Relaxed structures: Hf3B2N

A uniaxial stress strained Hf3B2N along [0001]. Positive strain is tensile. Indices refer to the conventional cell of the ordered crystal (P-3m1). On the cubic axes of the simpler crystal in which B and N aren't told apart, [0001] is of the type <111>. The atoms and the rest of the lattice relaxed, so that the only stress is the imposed one.

Hf3B2N (P-3m1), relaxed in r2SCAN:
{"group": "P-3m1", "cell": {"a": 3.313, "c": 8.276}, "sites": [["B", "2d", "1/3", "2/3", 0.8302], ["Hf", "1a", 0, 0, 0], ["Hf", "2d", "1/3", "2/3", 0.341], ["N", "1b", 0, 0, 0.5]]}

Hf3B2N (P-3m1), -2.4% uniaxial strain along [0001], relaxed in r2SCAN:
{"group": "P-3m1", "cell": {"a": 3.333, "c": 8.078}, "sites": [["B", "2d", "1/3", "2/3", 0.8305], ["Hf", "1a", 0, 0, 0], ["Hf", "2d", "1/3", "2/3", 0.3412], ["N", "1b", 0, 0, 0.5]]}

Hf3B2N (P-3m1), -2.4% uniaxial strain along [0001], relaxed in PBEsol:
{"group": "P-3m1", "cell": {"a": 3.315, "c": 8.0}, "sites": [["B", "2d", "1/3", "2/3", 0.8313], ["Hf", "1a", 0, 0, 0], ["Hf", "2d", "1/3", "2/3", 0.3423], ["N", "1b", 0, 0, 0.5]]}

Hf3B2N (P-3m1), -2.4% uniaxial strain along [0001], relaxed in HSE06:
{"group": "P-3m1", "cell": {"a": 3.331, "c": 8.104}, "sites": [["B", "2d", "1/3", "2/3", 0.8307], ["Hf", "1a", 0, 0, 0], ["Hf", "2d", "1/3", "2/3", 0.3414], ["N", "1b", 0, 0, 0.5]]}

Hf3B2N (P-3m1), -1.2% uniaxial strain along [0001], relaxed in r2SCAN:
{"group": "P-3m1", "cell": {"a": 3.323, "c": 8.177}, "sites": [["B", "2d", "1/3", "2/3", 0.8303], ["Hf", "1a", 0, 0, 0], ["Hf", "2d", "1/3", "2/3", 0.3411], ["N", "1b", 0, 0, 0.5]]}

Hf3B2N (P-3m1), -1.2% uniaxial strain along [0001], relaxed in PBEsol:
{"group": "P-3m1", "cell": {"a": 3.303, "c": 8.098}, "sites": [["B", "2d", "1/3", "2/3", 0.8311], ["Hf", "1a", 0, 0, 0], ["Hf", "2d", "1/3", "2/3", 0.3423], ["N", "1b", 0, 0, 0.5]]}

Hf3B2N (P-3m1), -1.2% uniaxial strain along [0001], relaxed in HSE06:
{"group": "P-3m1", "cell": {"a": 3.32, "c": 8.203}, "sites": [["B", "2d", "1/3", "2/3", 0.8305], ["Hf", "1a", 0, 0, 0], ["Hf", "2d", "1/3", "2/3", 0.3413], ["N", "1b", 0, 0, 0.5]]}

Hf3B2N (P-3m1), +1.2% uniaxial strain along [0001], relaxed in r2SCAN:
{"group": "P-3m1", "cell": {"a": 3.303, "c": 8.376}, "sites": [["B", "2d", "1/3", "2/3", 0.83], ["Hf", "1a", 0, 0, 0], ["Hf", "2d", "1/3", "2/3", 0.3409], ["N", "1b", 0, 0, 0.5]]}

Hf3B2N (P-3m1), +1.2% uniaxial strain along [0001], relaxed in PBEsol:
{"group": "P-3m1", "cell": {"a": 3.283, "c": 8.295}, "sites": [["B", "2d", "1/3", "2/3", 0.8307], ["Hf", "1a", 0, 0, 0], ["Hf", "2d", "1/3", "2/3", 0.3422], ["N", "1b", 0, 0, 0.5]]}

Hf3B2N (P-3m1), +1.2% uniaxial strain along [0001], relaxed in HSE06:
{"group": "P-3m1", "cell": {"a": 3.301, "c": 8.402}, "sites": [["B", "2d", "1/3", "2/3", 0.8301], ["Hf", "1a", 0, 0, 0], ["Hf", "2d", "1/3", "2/3", 0.3413], ["N", "1b", 0, 0, 0.5]]}

Hf3B2N (P-3m1), +2.4% uniaxial strain along [0001], relaxed in r2SCAN:
{"group": "P-3m1", "cell": {"a": 3.293, "c": 8.475}, "sites": [["B", "2d", "1/3", "2/3", 0.8297], ["Hf", "1a", 0, 0, 0], ["Hf", "2d", "1/3", "2/3", 0.341], ["N", "1b", 0, 0, 0.5]]}

Hf3B2N (P-3m1), +2.4% uniaxial strain along [0001], relaxed in PBEsol:
{"group": "P-3m1", "cell": {"a": 3.273, "c": 8.394}, "sites": [["B", "2d", "1/3", "2/3", 0.8304], ["Hf", "1a", 0, 0, 0], ["Hf", "2d", "1/3", "2/3", 0.3423], ["N", "1b", 0, 0, 0.5]]}

Hf3B2N (P-3m1), +2.4% uniaxial strain along [0001], relaxed in HSE06:
{"group": "P-3m1", "cell": {"a": 3.292, "c": 8.502}, "sites": [["B", "2d", "1/3", "2/3", 0.8297], ["Hf", "1a", 0, 0, 0], ["Hf", "2d", "1/3", "2/3", 0.3414], ["N", "1b", 0, 0, 0.5]]}

Hf3B2N (P-3m1), +2.4% uniaxial strain along [0001], other dimensions held, relaxed in r2SCAN:
{"group": "P-3m1", "cell": {"a": 3.313, "c": 8.475}, "sites": [["B", "2d", "1/3", "2/3", 0.8296], ["Hf", "1a", 0, 0, 0], ["Hf", "2d", "1/3", "2/3", 0.3409], ["N", "1b", 0, 0, 0.5]]}

Hf3B2N (P-3m1), +2.4% uniaxial strain along [0001], other dimensions held, relaxed in PBEsol:
{"group": "P-3m1", "cell": {"a": 3.293, "c": 8.394}, "sites": [["B", "2d", "1/3", "2/3", 0.8304], ["Hf", "1a", 0, 0, 0], ["Hf", "2d", "1/3", "2/3", 0.3422], ["N", "1b", 0, 0, 0.5]]}

Hf3B2N (P-3m1), +2.4% uniaxial strain along [0001], other dimensions held, relaxed in HSE06:
{"group": "P-3m1", "cell": {"a": 3.31, "c": 8.502}, "sites": [["B", "2d", "1/3", "2/3", 0.8297], ["Hf", "1a", 0, 0, 0], ["Hf", "2d", "1/3", "2/3", 0.3413], ["N", "1b", 0, 0, 0.5]]}
